Relaxed structures: Y3NiZn2Al3

Films of Y3NiZn2Al3 with (10-10) faces were cut to different thicknesses. Each has the bulk's composition, and bare surfaces. Indices refer to the conventional cell of the ordered crystal (P-62m). The in-plane lattice was held at the bulk's, and all atoms relaxed.

The (10-10) surface of Y3NiZn2Al3 (P-62m), 6.0 Å film, relaxed in r2SCAN:
9
Lattice="6.9785 0 0 0 4.1581 0 0 0 17.8495" pbc="T T F"
Y 4.776 0 6.567
Zn 0.064 2.079 6.909
Al 2.693 2.079 7.585
Y 0.742 0 8.925
Ni 3.553 0 8.925
Al 5.063 2.079 8.925
Al 2.693 2.079 10.265
Zn 0.064 2.079 10.941
Y 4.776 0 11.283

The (10-10) surface of Y3NiZn2Al3 (P-62m), 6.0 Å film, relaxed in PBEsol:
9
Lattice="6.9155 0 0 0 4.1257 0 0 0 17.8495" pbc="T T F"
Y 4.738 0 6.583
Zn 0.06 2.063 6.925
Al 2.661 2.063 7.583
Y 0.726 0 8.925
Ni 3.522 0 8.925
Al 5.038 2.063 8.925
Al 2.661 2.063 10.267
Zn 0.06 2.063 10.924
Y 4.738 0 11.267

The (10-10) surface of Y3NiZn2Al3 (P-62m), 12.0 Å film, relaxed in r2SCAN:
18
Lattice="6.9785 0 0 0 4.1581 0 0 0 23.838" pbc="T T F"
Y 4.714 0 6.58
Zn 0.072 2.079 6.838
Al 2.7 2.079 7.632
Y 0.699 0 8.828
Al 5.071 2.079 8.933
Ni 3.522 0 8.981
Al 2.685 2.079 10.319
Zn 0.03 2.079 10.867
Y 4.931 0 11.366
Y 1.442 0 12.472
Zn 3.519 2.079 12.971
Al 6.175 2.079 13.519
Ni 0.032 0 14.857
Al 1.582 2.079 14.905
Y 4.188 0 15.01
Al 6.189 2.079 16.206
Zn 3.561 2.079 17
Y 1.225 0 17.258

The (10-10) surface of Y3NiZn2Al3 (P-62m), 12.0 Å film, relaxed in PBEsol:
18
Lattice="6.9155 0 0 0 4.1257 0 0 0 23.838" pbc="T T F"
Y 4.685 0 6.62
Zn 0.067 2.063 6.88
Al 2.671 2.063 7.651
Y 0.689 0 8.858
Ni 3.488 0 9.004
Al 5.043 2.063 8.954
Al 2.654 2.063 10.343
Zn 0.026 2.063 10.88
Y 4.881 0 11.369
Y 1.424 0 12.469
Zn 3.483 2.063 12.958
Al 6.112 2.063 13.495
Ni 0.03 0 14.834
Al 1.585 2.063 14.884
Y 4.147 0 14.98
Al 6.129 2.063 16.187
Zn 3.525 2.063 16.958
Y 1.227 0 17.218

The (10-10) surface of Y3NiZn2Al3 (P-62m), 18.0 Å film, relaxed in r2SCAN:
27
Lattice="6.9785 0 0 0 4.1581 0 0 0 29.8264" pbc="T T F"
Y 4.701 0 6.539
Zn 0.056 2.079 6.82
Al 2.692 2.079 7.602
Y 0.691 0 8.799
Ni 3.518 0 8.94
Al 5.066 2.079 8.904
Al 2.684 2.079 10.292
Zn 0.027 2.079 10.845
Y 4.93 0 11.331
Y 1.418 0 12.472
Zn 3.505 2.079 12.909
Al 6.195 2.079 13.542
Ni 0.014 0 14.913
Y 4.184 0 14.913
Al 1.599 2.079 14.913
Al 6.195 2.079 16.284
Zn 3.505 2.079 16.918
Y 1.418 0 17.354
Y 4.93 0 18.496
Zn 0.027 2.079 18.981
Al 2.684 2.079 19.534
Ni 3.518 0 20.886
Al 5.066 2.079 20.923
Y 0.691 0 21.027
Al 2.692 2.079 22.225
Zn 0.056 2.079 23.007
Y 4.701 0 23.288

The (10-10) surface of Y3NiZn2Al3 (P-62m), 18.0 Å film, relaxed in PBEsol:
27
Lattice="6.9155 0 0 0 4.1257 0 0 0 29.8264" pbc="T T F"
Y 4.671 0 6.606
Zn 0.053 2.063 6.885
Al 2.663 2.063 7.649
Y 0.681 0 8.855
Ni 3.484 0 8.992
Al 5.039 2.063 8.952
Al 2.652 2.063 10.341
Zn 0.023 2.063 10.885
Y 4.883 0 11.362
Y 1.404 0 12.493
Zn 3.473 2.063 12.926
Al 6.132 2.063 13.54
Ni 0.012 0 14.913
Y 4.143 0 14.913
Al 1.599 2.063 14.913
Al 6.132 2.063 16.287
Zn 3.473 2.063 16.9
Y 1.404 0 17.333
Y 4.883 0 18.465
Zn 0.023 2.063 18.941
Al 2.652 2.063 19.485
Ni 3.484 0 20.835
Al 5.039 2.063 20.874
Y 0.681 0 20.972
Al 2.663 2.063 22.177
Zn 0.053 2.063 22.942
Y 4.671 0 23.221
